Relaxed surfaces of P4O3S6 (P21/m)

Miller indices refer to the conventional cell with roughly a = 6.7 Å, b = 12.5 Å, c = 7.3 Å, beta = 104.4°. A slab's termination, or an adsorbate's site, needn't be the most stable one. Unless it was free, the lattice is the bulk crystal's, which may come from another functional.

A (001) slab (12 O, 16 P and 24 S atoms), relaxed in r2SCAN+rVV10:
52
Lattice="6.5537 0 0 0 12.1715 0 0 0 26.1299" pbc="T T F"
S 1.529 9.129 6.714
S 6.541 0.174 7.564
S 6.541 5.912 7.564
O 5.887 3.043 7.796
S 4.588 9.129 7.971
P 2.548 9.129 8.302
S 3.531 1.349 8.38
P 5.593 1.57 8.404
P 5.593 4.516 8.404
S 3.531 4.737 8.38
O 2.256 7.88 9.287
O 2.256 10.378 9.287
P 2.759 3.043 9.427
P 5.477 9.129 9.908
O 5.981 1.793 9.959
O 5.981 4.293 9.959
P 2.618 7.653 10.85
P 2.618 10.604 10.85
S 4.677 7.426 10.924
S 4.677 10.832 10.924
P 5.726 3.043 10.951
S 3.695 3.043 11.346
O 2.325 9.129 11.449
S 1.651 6.264 11.681
S 1.651 11.994 11.681
S 0.277 3.043 12.48
S 6.277 9.129 13.649
S 4.903 0.178 14.449
S 4.903 5.908 14.449
O 4.229 3.043 14.681
S 2.858 9.129 14.784
S 1.877 1.34 15.206
S 1.877 4.746 15.206
P 0.828 9.129 15.178
P 3.936 1.568 15.28
P 3.936 4.518 15.28
P 1.077 3.043 16.222
O 0.572 7.879 16.171
O 0.572 10.378 16.171
P 3.795 9.129 16.703
O 4.298 1.794 16.842
O 4.298 4.292 16.842
S 3.023 7.435 17.75
P 0.96 7.656 17.726
P 0.96 10.602 17.726
S 3.023 10.822 17.75
P 4.006 3.043 17.828
S 1.966 3.043 18.159
O 0.666 9.129 18.334
S 0.013 6.26 18.566
S 0.013 11.997 18.566
S 5.024 3.043 19.415

A (011) slab (12 O, 16 P and 24 S atoms), relaxed in r2SCAN+rVV10:
52
Lattice="6.5537 0 0 -1.6486 13.9612 0 0 0 27.5099" pbc="T T F"
S 1.497 4.947 6.707
S 4.571 5.514 7.811
P 2.527 5.697 8.095
O 2.248 7.27 8.361
S -0.036 2.458 9.01
P 5.463 6.425 9.518
O 2.237 5.072 9.56
P 2.626 8.21 9.627
S 4.689 8.415 9.577
S 1.68 9.837 9.701
S 3.517 1.82 10.311
P 5.581 1.647 10.431
O 5.881 0.066 10.623
O 2.325 7.203 10.859
P 2.598 5.618 11.041
S 4.654 5.429 11.224
S 4.91 11.419 11.836
O 5.975 2.217 11.893
P 3.949 13.041 11.878
S 1.886 12.827 11.977
P 2.758 0.853 12.058
S 1.622 4.804 12.435
S -0.28 8.241 12.81
O 5.986 0.04 13.121
P 5.727 1.615 13.373
S 3.697 1.803 13.725
S 2.857 8.808 13.785
P 0.827 8.996 14.137
O 0.568 10.571 14.389
S 0.28 2.37 14.7
S 4.931 5.807 15.075
P 3.796 9.758 15.451
S 3.019 11.745 15.533
O 0.579 8.395 15.617
P 0.956 11.531 15.632
S -0.005 13.153 15.674
S 1.899 5.182 16.286
P 3.956 4.993 16.469
O 4.229 3.408 16.651
O 0.673 10.546 16.887
P 0.972 8.964 17.079
S 3.037 8.792 17.199
S 4.873 0.774 17.809
S 1.865 2.196 17.933
P 3.928 2.401 17.883
P 1.091 4.186 17.992
O 4.317 5.539 17.95
S 0.036 8.153 18.499
O 4.306 3.341 19.149
P 4.026 4.914 19.415
S 1.983 5.098 19.699
S 5.057 5.664 20.803

A (021) slab (18 O, 24 P and 36 S atoms), relaxed in r2SCAN+rVV10:
78
Lattice="6.5537 0 0 3.2565 18.309 0 0 0 29.8027" pbc="T T F"
S 9.643 17.998 6.714
S 6.706 17.841 8.263
S 6.412 6.495 8.363
P 8.775 17.736 8.362
O 9.111 16.322 9.083
S 2.93 7.4 9.221
O 7.159 9.235 9.161
P 7.44 7.662 9.427
O 5.948 0.471 9.524
S 6.591 12.101 9.579
S 3.045 10.72 9.935
P 7.535 10.54 10.046
P 6.013 17.512 10.253
P 3.819 8.823 10.536
P 8.88 15.828 10.608
S 6.827 15.628 10.83
O 7.147 7.556 11.015
P 5.74 0.418 11.128
S 3.32 14.302 11.1
S 4.854 4.929 11.348
O 9.271 17.163 11.434
S 3.711 0.686 11.456
O 7.232 9.995 11.541
S 0.306 1.6 12.081
P 7.505 8.558 12.234
S 3.008 8.444 12.473
S 1.856 4.768 12.789
P 3.918 4.631 12.956
S 4.635 11.621 13.041
O 4.204 3.194 13.649
S 6.527 8.246 13.817
S 7.771 12.476 13.776
O 5.482 14.339 13.783
P 5.741 12.766 14.052
O 4.32 5.636 14.157
S 4.92 17.202 14.174
S 7.94 15.817 14.487
P 5.878 15.648 14.648
P 1.095 4.401 14.752
P 8.715 13.908 15.05
P 3.932 2.661 15.155
S 1.87 2.492 15.316
S 4.89 1.107 15.629
O 5.49 12.673 15.646
P 4.069 5.543 15.751
O 4.328 3.97 16.02
S 2.039 5.833 16.026
S 3.284 10.063 15.986
O 5.606 15.115 16.153
S 5.175 6.688 16.762
P 5.892 13.678 16.847
S 7.954 13.541 17.013
S 6.803 9.865 17.33
P 2.305 9.751 17.568
S 9.504 16.709 17.722
O 2.578 8.314 18.262
S 6.099 17.623 18.347
O 0.539 1.146 18.369
S 4.957 13.38 18.455
S 6.49 4.007 18.702
P 4.07 17.891 18.674
O 2.663 10.753 18.787
S 2.984 2.681 18.973
P 0.93 2.481 19.195
P 5.991 9.486 19.267
P 3.798 0.797 19.55
P 2.275 7.769 19.757
S 6.765 7.589 19.868
S 3.219 6.208 20.224
O 3.862 17.838 20.279
P 2.37 10.647 20.376
O 2.651 9.074 20.642
S 6.881 10.909 20.582
O 0.699 1.987 20.72
P 1.035 0.573 21.441
S 3.398 11.814 21.44
S 3.105 0.468 21.539
S 0.167 0.311 23.088

A (010) slab (6 O, 8 P and 12 S atoms), relaxed in r2SCAN+rVV10:
26
Lattice="6.5537 0 0 -1.6486 6.8387 0 0 0 25.4619" pbc="T T F"
S 4.705 1.266 6.784
S 1.772 2.186 8.038
P 3.838 2.15 8.199
O 4.281 3.694 8.409
S -1.362 6.206 9.626
O 4.152 1.543 9.669
P 4.067 4.692 9.665
S 2.038 5.113 9.737
P 1.074 3.21 9.776
O 4.335 3.699 10.913
P 3.93 2.152 11.152
S 1.877 2.146 11.442
S 4.917 1.301 12.516
S -0.011 5.538 12.945
S 3.028 4.692 14.02
P 0.975 4.687 14.31
O 0.57 3.14 14.548
S 2.867 1.726 15.725
P 3.831 3.629 15.686
S 6.267 0.633 15.836
P 0.838 2.146 15.797
O 0.753 5.296 15.793
O 0.624 3.145 17.053
P 1.067 4.688 17.263
S 3.133 4.652 17.423
S 0.2 5.573 18.678

A (102) slab (24 O, 32 P and 48 S atoms), relaxed in r2SCAN+rVV10:
104
Lattice="12.1715 0 0 0 16.2636 0 0 0 29.3453" pbc="T T F"
S 3.043 3.956 6.789
P 3.043 4.22 8.65
S 7.438 5.138 9.207
S 10.82 5.138 9.207
S 3.043 6.218 9.191
O 1.794 3.544 9.435
O 4.292 3.544 9.435
O 9.129 7.527 9.633
S 3.043 9.964 9.573
S 6.258 8.218 9.691
S 11.999 8.218 9.691
P 9.129 4.003 9.848
P 7.655 7.013 10.069
P 10.602 7.013 10.069
P 1.568 3.252 11.011
P 4.518 3.252 11.011
P 3.043 6.251 11.321
S 0.171 2.045 11.394
S 5.914 2.045 11.394
O 3.043 2.74 11.441
P 3.043 10.232 11.44
O 7.88 6.727 11.644
O 10.378 6.727 11.644
S 1.343 5.103 11.919
S 4.742 5.103 11.919
S 7.434 11.131 11.927
S 10.824 11.131 11.927
S 9.129 4.081 11.979
S 3.043 12.223 11.989
O 1.793 9.556 12.215
O 4.293 9.556 12.215
S 3.043 15.75 12.31
O 9.129 13.513 12.379
S 6.265 14.212 12.439
S 11.993 14.212 12.439
P 9.129 6.095 12.451
P 9.129 9.994 12.556
P 7.656 12.995 12.812
P 10.601 12.995 12.812
P 1.567 9.23 13.785
P 4.518 9.23 13.785
S 0.176 8.007 14.134
S 5.91 8.007 14.134
P 3.043 12.221 14.121
O 3.043 8.71 14.203
P 3.043 16.102 14.16
S 9.129 6.48 14.296
O 7.879 12.699 14.386
O 10.378 12.699 14.386
S 7.432 0.822 14.626
S 10.825 0.822 14.626
S 3.043 1.848 14.657
S 9.129 10.044 14.688
S 1.346 11.07 14.719
S 4.74 11.07 14.719
S 3.043 5.412 15.049
O 1.793 15.457 14.959
O 4.293 15.457 14.959
O 9.129 3.182 15.142
S 6.261 3.885 15.211
S 11.996 3.885 15.211
P 9.129 12.054 15.185
P 9.129 15.935 15.224
P 7.653 2.662 15.561
P 10.604 2.662 15.561
P 1.57 15.16 16.533
P 4.516 15.16 16.533
P 3.043 1.898 16.79
P 3.043 5.797 16.894
S 0.179 13.944 16.906
S 5.907 13.944 16.906
S 9.129 12.406 17.036
O 3.043 14.643 16.966
O 7.879 2.336 17.13
O 10.379 2.336 17.13
S 1.348 0.761 17.418
S 4.738 0.761 17.418
S 7.429 6.789 17.426
S 10.828 6.789 17.426
S 3.043 7.811 17.366
S 9.129 15.933 17.356
O 1.794 5.165 17.701
O 4.292 5.165 17.701
P 9.129 1.661 17.905
O 9.129 9.152 17.904
P 9.129 5.641 18.025
S 6.257 9.847 17.951
S 12 9.847 17.951
P 7.653 8.64 18.334
P 10.604 8.64 18.334
P 1.569 4.879 19.276
P 4.517 4.879 19.276
P 3.043 7.889 19.497
S 0.172 3.674 19.655
S 5.914 3.674 19.655
O 3.043 4.366 19.713
S 9.129 1.928 19.772
O 7.879 8.348 19.91
O 10.378 8.348 19.91
S 1.352 6.754 20.138
S 4.734 6.754 20.138
S 9.129 5.674 20.154
P 9.129 7.673 20.696
S 9.129 7.937 22.556

A (101) slab (18 O, 24 P and 36 S atoms), relaxed in r2SCAN+rVV10:
78
Lattice="10.6792 0 0 0 12.1715 0 0 0 29.8931" pbc="T T F"
S 5.574 3.043 6.813
P 5.785 3.043 8.681
O 6.637 1.794 9.271
O 6.637 4.292 9.271
S 4.985 7.436 9.447
S 4.985 10.821 9.447
S 3.987 3.043 9.705
P 6.246 9.129 9.77
O 2.79 9.129 10.476
P 7.315 1.567 10.722
P 7.315 4.519 10.722
S 2.131 6.261 10.712
S 2.131 11.996 10.712
S 8.58 0.171 10.79
S 8.58 5.915 10.79
P 3.397 7.655 10.765
P 3.397 10.603 10.765
S 0.62 3.043 11.004
O 7.917 3.043 11.011
P 4.491 3.043 11.775
S 6.725 9.129 11.847
S 5.75 1.343 12.066
S 5.75 4.743 12.066
O 4.083 7.879 12.213
O 4.083 10.378 12.213
P 4.903 9.129 12.827
P 0.745 3.043 12.884
O 1.569 1.792 13.494
O 1.569 4.294 13.494
S 10.616 7.433 13.616
S 10.616 10.824 13.616
S 9.605 3.043 13.875
P 1.194 9.129 13.942
S 5.017 9.129 14.708
O 8.438 9.129 14.662
P 2.251 1.567 14.943
P 2.251 4.518 14.943
S 7.769 6.262 14.898
P 9.04 7.653 14.95
P 9.04 10.604 14.95
S 7.769 11.995 14.898
S 3.523 0.176 14.995
S 3.523 5.91 14.995
O 2.853 3.043 15.231
S 6.274 3.043 15.185
P 10.097 3.043 15.951
S 1.686 9.129 16.018
S 0.675 1.348 16.277
S 0.675 4.738 16.277
O 9.722 7.877 16.399
O 9.722 10.38 16.399
P 10.547 9.129 17.009
P 6.388 3.043 17.066
O 7.208 1.794 17.68
O 7.208 4.292 17.68
S 5.541 7.429 17.827
S 5.541 10.828 17.827
S 4.566 3.043 18.046
P 6.8 9.129 18.118
O 3.374 9.129 18.882
S 10.671 9.129 18.889
P 7.894 1.569 19.128
P 7.894 4.517 19.128
S 2.711 6.257 19.103
S 2.711 12.001 19.103
S 9.16 0.175 19.181
S 9.16 5.911 19.181
P 3.976 7.653 19.171
P 3.976 10.604 19.171
O 8.501 3.043 19.417
P 5.045 3.043 20.123
S 7.304 9.129 20.188
S 6.306 1.351 20.446
S 6.306 4.735 20.446
O 4.654 7.879 20.622
O 4.654 10.378 20.622
P 5.506 9.129 21.212
S 5.717 9.129 23.08

A (12-1) slab (18 O, 24 P and 36 S atoms), relaxed in r2SCAN+rVV10:
78
Lattice="8.4159 0 0 0.7766 16.1737 0 0 0 30.2461" pbc="T T F"
S 5.536 9.22 6.861
P 5.271 9.49 8.701
O 3.745 9.301 9.212
O 5.587 10.993 9.226
S 6.405 8.225 9.892
S 1.445 2.135 10.097
S 8.202 15.945 10.231
P 7.77 1.866 10.425
S 1.149 9.72 10.537
P 3.03 9.736 10.598
P 5.194 11.736 10.609
S 5.34 13.616 10.587
S 0.735 5.756 10.816
O 3.688 11.196 10.839
O 2.524 15.614 11.273
S 4.259 0.98 11.418
P 2.373 0.911 11.481
S 0.933 13.151 11.635
P 1.047 15.026 11.602
P 5.95 8.745 11.907
S 3.836 8.526 12.08
S 6.353 10.831 12.072
S 7.427 2.326 12.48
P 0.552 5.965 12.679
O 1.749 1.324 12.912
O 9.155 15.76 13.016
O 7.461 5.752 13.228
O 0.873 7.454 13.222
P 0.279 1.08 13.545
S 1.743 4.691 13.798
S 3.651 12.439 14.202
S 6.162 14.762 14.181
P 4.052 14.525 14.404
S 4.899 6.152 14.605
P 6.784 6.165 14.642
P 0.523 8.176 14.631
S 0.66 10.055 14.606
S 4.408 2.212 14.831
O 7.444 7.617 14.897
O 6.345 12.064 15.349
S 0.188 1.295 15.415
S 4.713 9.625 15.64
P 4.85 11.505 15.615
P 7.005 13.516 15.604
S 8.89 13.529 15.642
P 1.321 5.155 15.842
S 1.722 7.241 16.044
S 7.627 4.919 16.065
S 3.63 14.989 16.448
P 4.317 2.427 16.701
O 4.5 12.227 17.024
O 6.328 13.928 17.018
O 4.634 3.921 17.23
O 2.847 2.183 17.334
P 4.821 13.716 17.567
S 5.586 1.181 17.766
S 7.435 8.85 18.174
S 1.537 11.155 18.166
P 7.839 10.936 18.339
P 4.326 4.654 18.644
S 4.44 6.53 18.611
S 0.337 2.527 18.828
P 2.223 2.596 18.766
O 2.849 4.067 18.973
O 1.685 8.485 19.407
S 4.638 13.925 19.431
P 8.595 7.944 19.637
P 2.343 9.945 19.648
S 8.449 6.064 19.659
S 4.224 9.96 19.709
P 5.242 1.641 19.822
S 5.587 3.736 20.015
S 3.152 1.372 20.149
S 7.383 11.456 20.354
O 8.202 8.687 21.02
O 1.628 10.38 21.034
P 8.518 10.191 21.545
S 8.252 10.46 23.385

A (111) slab (18 O, 24 P and 36 S atoms), relaxed in r2SCAN+rVV10:
78
Lattice="10.6792 0 0 5.0336 12.8747 0 0 0 27.1856" pbc="T T F"
S 10.521 5.44 6.882
S 4.539 10.242 6.862
S 12.426 8.561 7.553
P 5.68 11.807 7.758
S 9.965 0.558 7.975
P 13.598 9.918 8.12
O 12.908 11.373 8.325
P 10.761 4.85 8.653
O 11.636 3.491 8.799
P 13.424 12.694 9.107
S 7.053 1.089 9.494
S 8.976 4.492 9.636
O 11.605 5.854 9.603
O 14.252 9.681 9.581
S 2.941 1.502 9.695
S 6.144 11.131 9.725
P 1.656 2.823 10.097
O 14.116 12.035 10.411
P 4.317 10.693 10.597
O 2.247 4.134 10.837
S 5.63 4.165 10.84
S 10.024 8.821 10.812
P 12.305 5.618 11.044
S 10.792 2.158 11.314
S 2.873 6.937 11.547
P 9.51 3.844 11.595
S 7.178 7.298 11.629
P 11.281 10.321 11.668
S 10.017 12.027 11.911
P 8.447 8.594 12.142
S 10.753 5.381 12.4
S 4.417 10.075 12.374
O 7.843 10.083 12.353
P 5.758 3.555 12.617
O 6.582 2.173 12.785
P 8.447 11.384 13.104
S 7.175 12.716 13.51
S 3.94 3.232 13.556
O 6.584 4.539 13.601
O 9.128 8.335 13.585
S 11.772 9.643 13.629
S 8.538 0.158 13.676
P 7.266 1.491 14.081
O 9.131 10.702 14.401
P 9.955 9.319 14.569
O 7.869 2.792 14.832
S 11.296 2.8 14.812
S 4.96 7.493 14.786
P 7.266 4.28 15.044
S 5.695 0.848 15.274
P 4.432 2.554 15.518
S 8.534 5.576 15.557
S 12.839 5.938 15.638
P 6.203 9.031 15.591
S 4.921 10.717 15.872
P 3.407 7.256 16.142
S 10.082 8.71 16.346
O 13.466 8.74 16.348
S 5.689 4.053 16.373
P 11.396 2.182 16.589
O 1.597 0.839 16.775
P 14.056 10.051 17.089
S 9.568 1.744 17.46
S 6.737 8.383 17.55
S 12.772 11.373 17.491
O 1.46 3.194 17.604
O 4.108 7.02 17.583
S 8.66 11.786 17.692
P 2.289 0.181 18.079
O 4.077 9.384 18.387
P 4.951 8.025 18.533
O 2.804 1.502 18.861
P 2.115 2.957 19.065
S 5.747 12.317 19.21
P 10.032 1.068 19.428
S 3.286 4.314 19.633
S 11.174 2.632 20.324
S 5.192 7.435 20.303

A (100) slab (12 O, 16 P and 24 S atoms), relaxed in r2SCAN+rVV10:
52
Lattice="7.0346 0 0 0 12.1715 0 0 0 26.6776" pbc="T T F"
S 0.706 3.043 6.706
P 1.915 3.043 8.143
O 2.95 1.792 8.154
O 2.95 4.294 8.154
S 5.406 0.166 8.287
S 5.406 5.92 8.287
O 4.998 3.043 8.837
P 2.906 9.129 8.825
P 4.337 1.568 8.953
P 4.337 4.517 8.953
S 1.697 7.436 9.307
S 1.697 10.821 9.307
S 1.023 3.043 10.018
S 4.523 9.129 10.215
S 3.826 1.346 10.951
S 3.826 4.739 10.951
P 1.204 7.652 11.312
P 1.204 10.605 11.312
P 2.618 3.043 11.43
O 0.55 9.129 11.437
S 0.151 6.259 12.02
S 0.151 11.998 12.02
O 2.613 7.877 12.074
P 3.637 9.129 12.085
O 2.613 10.38 12.074
S 6.151 3.043 13.146
S 4.847 9.129 13.531
O 1.35 1.792 14.604
P 0.326 3.043 14.593
O 1.35 4.294 14.604
S 3.812 0.173 14.658
S 3.812 5.913 14.658
O 3.413 3.043 15.24
P 1.344 9.129 15.248
P 2.759 1.566 15.365
P 2.759 4.519 15.365
S 0.137 7.432 15.727
S 0.137 10.825 15.727
S 6.475 3.043 16.463
S 2.94 9.129 16.66
S 2.266 1.35 17.37
S 2.266 4.735 17.37
P 6.661 7.654 17.724
P 6.661 10.603 17.724
O 6 9.129 17.84
P 1.057 3.043 17.853
S 5.592 6.252 18.391
S 5.592 12.005 18.391
O 1.013 7.877 18.523
P 2.048 9.129 18.535
O 1.013 10.38 18.523
S 3.256 9.129 19.971

A (11-1) slab (18 O, 24 P and 36 S atoms), relaxed in r2SCAN+rVV10:
78
Lattice="8.4159 0 0 -3.8197 13.2856 0 0 0 29.1173" pbc="T T F"
S 0.802 3.612 6.777
S -2.377 13.219 7.239
P 3.947 13.065 7.626
S 3.595 11.003 8.046
P 0.588 4.371 8.487
O 0.914 5.955 8.569
S 0.432 12.483 8.839
P -1.454 12.447 8.92
O -0.927 4.334 9.052
O -2.086 10.98 9.144
S 0.696 8.849 9.151
S 7.425 0.819 9.456
P 4.851 10.519 9.627
P 0.544 7.053 9.703
S 1.755 3.477 9.95
O -0.96 6.603 10.09
S 4.912 5.107 10.237
S 4.73 8.734 10.205
O -2.077 13.259 10.169
P 6.793 5.137 10.276
O 4.543 11.633 10.763
P -3.549 13.216 10.842
S 1.718 6.573 11.345
S 4.487 1.417 11.722
P 1.316 4.519 11.763
S -0.796 4.368 12.015
S 1.554 11.008 12.13
P -0.553 10.875 12.441
S 0.176 0.68 12.568
S -0.962 8.829 12.898
P 4.347 2.203 13.43
O 4.682 3.787 13.477
P 2.406 10.257 13.86
S 4.292 10.251 13.872
O 2.852 2.186 14.046
S 4.503 6.693 13.988
O 1.74 8.802 14.085
S -0.958 11.951 14.244
P 0.242 8.371 14.524
P 4.354 4.914 14.593
S 5.554 1.335 14.874
O 2.857 4.483 15.032
S 0.093 6.592 15.13
O 1.745 11.099 15.072
S 0.304 3.035 15.246
P 2.191 3.028 15.257
O -0.085 9.499 15.641
P 0.249 11.082 15.688
S 5.558 4.456 16.22
S 4.42 12.606 16.55
P 5.149 2.411 16.676
S 3.042 2.277 16.988
S 5.392 8.918 17.103
P 3.28 8.766 17.355
S 0.109 11.869 17.396
S 2.878 6.712 17.773
P 8.146 0.07 18.276
O 0.053 1.653 18.354
P -2.197 8.148 18.842
O 6.673 0.027 18.949
S -0.134 4.552 18.913
S -0.316 8.178 18.88
O 5.557 6.683 19.027
S 2.842 9.808 19.167
P 4.052 6.232 19.415
P -0.255 2.766 19.49
S -2.828 12.467 19.661
O 6.682 2.306 19.974
S 3.901 4.437 19.967
O 5.523 8.952 20.066
P 6.05 0.839 20.198
S 4.164 0.802 20.278
O 3.682 7.33 20.549
P 4.008 8.914 20.63
S 1.001 2.283 21.071
P 0.649 0.221 21.491
S 6.974 0.066 21.878
S 3.794 9.673 22.341

A (10-1) slab (18 O, 24 P and 36 S atoms), relaxed in r2SCAN+rVV10:
78
Lattice="8.4159 0 0 0 12.1715 0 0 0 30.6869" pbc="T T F"
S 4.585 0.168 6.802
S 4.585 5.917 6.802
O 4.731 3.043 7.466
P 4.378 1.57 8.042
P 4.378 4.516 8.042
O 2.861 1.793 8.558
O 2.861 4.293 8.558
S 5.324 9.129 8.677
P 3.224 9.129 9.05
S 0.294 3.043 9.291
P 2.174 3.043 9.33
S 5.532 1.347 9.75
S 5.532 4.739 9.75
S 2.851 7.427 10.287
S 2.851 10.83 10.287
P 6.21 9.129 10.539
S 8.098 9.129 10.481
P 5.101 3.043 10.972
S 2.986 3.043 11.239
O 5.57 7.881 11.341
O 5.57 10.377 11.341
P 4.083 7.652 11.94
P 4.083 10.606 11.94
S 8.305 0.171 12.158
S 8.305 5.915 12.158
O 3.758 9.129 12.519
O 0.076 3.043 12.832
S 3.959 6.259 13.204
S 3.959 11.998 13.204
P 8.162 1.568 13.415
P 8.162 4.518 13.415
O 6.667 1.793 13.991
O 6.667 4.293 13.991
S 0.781 9.129 14.028
P 7.09 9.129 14.371
S 4.117 3.043 14.76
P 6.003 3.043 14.772
S 0.955 1.344 15.085
S 0.955 4.742 15.085
S 6.685 7.43 15.601
S 6.685 10.827 15.601
P 1.636 9.129 15.914
S 3.522 9.129 15.927
P 0.549 3.043 16.316
S 6.858 3.043 16.658
O 0.973 7.879 16.696
O 0.973 10.378 16.696
P 7.893 7.654 17.272
P 7.893 10.604 17.272
S 3.681 0.173 17.483
S 3.681 5.912 17.483
O 7.564 9.129 17.855
O 3.881 3.043 18.168
S 7.75 6.256 18.529
S 7.75 12.001 18.529
P 3.557 1.566 18.747
P 3.557 4.52 18.747
O 2.069 1.795 19.346
O 2.069 4.291 19.346
S 4.653 9.129 19.448
P 2.538 9.129 19.715
P 1.429 3.043 20.148
S 7.957 3.043 20.206
S 4.788 1.342 20.399
S 4.788 4.744 20.399
S 2.108 7.432 20.937
S 2.108 10.825 20.937
P 5.465 9.129 21.357
S 7.345 9.129 21.396
P 4.415 3.043 21.637
S 2.316 3.043 22.01
O 4.778 7.879 22.129
O 4.778 10.379 22.129
P 3.261 7.656 22.645
P 3.261 10.601 22.645
O 2.909 9.129 23.221
S 3.054 6.254 23.885
S 3.054 12.003 23.885

A (120) slab (18 O, 24 P and 36 S atoms), relaxed in r2SCAN+rVV10:
78
Lattice="7.0346 0 0 3.0717 17.6213 0 0 0 29.1789" pbc="T T F"
S 2.933 12.769 6.932
S 5.286 16.004 7.77
O 7.515 14.084 7.94
S 4.763 4.339 8.385
P 8.894 13.35 8.362
P 6.492 15 8.803
S 3.213 1.542 9.325
P 5.944 5.853 9.314
O 2.533 14.486 9.304
S 8.342 11.817 9.645
O 7.533 15.88 9.684
P 4.264 2.995 9.89
S 7.57 4.833 10.241
S 5.588 13.72 10.169
P 8.922 15.479 10.407
O 5.676 2.593 10.573
S 4.729 6.626 10.886
S 2.961 16.948 10.904
O 3.608 3.904 11.064
S 8.444 8.355 11.232
P 7.177 12.729 11.181
P 6.695 3.435 11.498
S 8.414 14.256 12.005
P 4.254 4.99 12.072
S 3.733 11.4 12.239
O 5.983 9.518 12.346
O 5.67 4.288 12.414
S 0.879 2.384 12.479
P 7.387 8.812 12.726
S 6.264 17.257 12.779
P 4.952 10.382 13.254
S 3.205 5.403 13.582
P 4.392 1.166 13.655
O 8.043 9.927 13.696
S 4.738 14.486 13.836
S 6.91 7.216 13.956
O 5.976 11.251 14.153
P 5.79 15.967 14.335
S 6.023 0.184 14.618
S 4.083 9.03 14.561
P 7.388 10.868 14.844
O 7.202 15.585 15.026
S 3.197 1.998 15.223
S 8.44 12.35 15.343
P 5.714 8.048 15.524
O 5.135 16.909 15.483
S 6.901 3.811 15.596
P 8.226 16.453 15.925
S 6.914 9.579 16.4
P 2.72 0.402 16.453
S 2.193 6.83 16.7
O 4.436 4.926 16.765
O 7.195 17.318 16.833
S 9.445 15.436 16.94
P 5.852 4.224 17.107
S 4.764 12.58 17.174
P 3.411 5.779 17.681
S 1.662 0.859 17.947
P 6.001 14.106 17.997
O 6.498 5.311 18.115
S 5.377 2.588 18.293
S 3.183 9.887 18.275
O 4.431 6.622 18.606
P 4.256 11.356 18.772
S 2.537 4.381 18.938
S 7.59 13.115 19.009
P 5.843 6.22 19.289
O 5.645 10.956 19.495
S 4.837 15.019 19.533
P 4.162 3.361 19.864
S 6.893 7.672 19.853
O 3.611 12.35 19.875
P 6.686 11.836 20.376
S 5.343 4.875 20.794
P 4.284 13.485 20.817
O 5.663 12.752 21.239
S 7.892 10.832 21.409
S 3.21 14.066 22.247

A (22-1) slab (24 O, 32 P and 48 S atoms), relaxed in r2SCAN+rVV10:
104
Lattice="13.8237 0 0 1.5439 13.9748 0 0 0 27.1578" pbc="T T F"
S 2.539 2.083 6.845
P 13.075 4.613 6.838
S 11.197 5.625 6.899
S 12.629 2.558 7.186
P 3.312 2.665 8.462
O 3.689 4.237 8.492
S 14.144 5.298 8.545
P 10.356 5.17 8.745
O 4.742 1.991 8.808
O 10.384 3.551 8.829
S 5.136 6.775 8.85
P 11.612 2.516 8.988
S 8.675 5.955 9.045
S 11.115 0.781 9.542
P 4.644 5.081 9.498
S 7.572 1.633 9.596
O 5.869 4.039 9.694
S 1.607 8.487 9.745
P 12.139 10.92 9.681
O 11.498 5.55 9.83
S 10.287 11.976 9.77
P 5.886 2.43 9.871
O 12.561 3.302 10.032
S 2.116 2.332 10.122
S 11.666 8.883 10.095
P 12.927 4.873 10.174
S 3.653 5.119 11.32
P 2.422 9.059 11.346
S 13.28 11.625 11.339
O 2.819 10.625 11.364
S 5.081 2.054 11.746
O 3.851 8.372 11.666
P 9.499 11.586 11.653
S 4.312 13.137 11.661
P 3.216 3.087 11.79
S 13.662 5.362 11.837
O 9.493 9.971 11.776
P 10.698 8.907 11.928
S 7.844 12.411 11.992
P 3.812 11.457 12.341
S 6.695 7.969 12.393
S 13.186 1.02 12.517
P 9.854 3.296 12.487
O 5.027 10.402 12.516
S 8.002 4.351 12.565
S 10.173 7.21 12.559
P 5.03 8.794 12.698
O 10.683 11.965 12.694
O 11.702 9.7 12.918
S 9.401 1.27 12.974
S 1.26 8.739 13.033
P 12.105 11.263 13.009
P 13.98 1.528 14.148
S 11.001 4.052 14.125
O 0.559 3.091 14.24
S 2.859 11.52 14.183
O 1.578 0.826 14.464
P 7.23 3.997 14.46
O 7.234 2.388 14.642
S 2.087 5.581 14.599
S 4.258 8.44 14.592
S 12.898 11.771 14.641
P 2.406 9.495 14.671
P 8.449 1.334 14.817
S 5.565 4.821 14.765
S 4.417 0.38 15.166
P 1.562 3.884 15.23
S 12.423 7.429 15.321
O 2.768 2.82 15.382
P 9.044 9.703 15.368
S 7.18 10.737 15.412
P 2.761 1.204 15.505
O 8.41 4.419 15.491
S 9.492 13.628 15.497
S 12.804 1.166 15.819
O 9.442 2.165 15.793
P 9.839 3.732 15.812
S 8.608 7.672 15.837
P 13.158 7.918 16.984
S 10.145 10.459 17.036
S 0.595 3.908 17.063
O 13.524 9.489 17.126
O 14.586 7.241 17.327
P 6.374 10.361 17.286
S 1.973 0.815 17.388
S 10.654 4.304 17.413
P 13.945 1.87 17.477
O 6.392 8.752 17.464
S 4.688 11.158 17.562
S 14.97 12.01 17.616
P 7.616 7.71 17.66
S 3.585 6.836 18.113
P 14.473 10.275 18.17
S 7.125 6.016 18.308
O 1.877 9.239 18.329
O 7.518 10.8 18.35
P 1.904 7.621 18.413
S 11.94 7.493 18.613
O 8.572 8.554 18.665
P 8.949 10.126 18.696
S 13.456 10.233 19.971
S 1.063 7.166 20.259
P 13.009 8.178 20.32
S 9.722 10.708 20.313
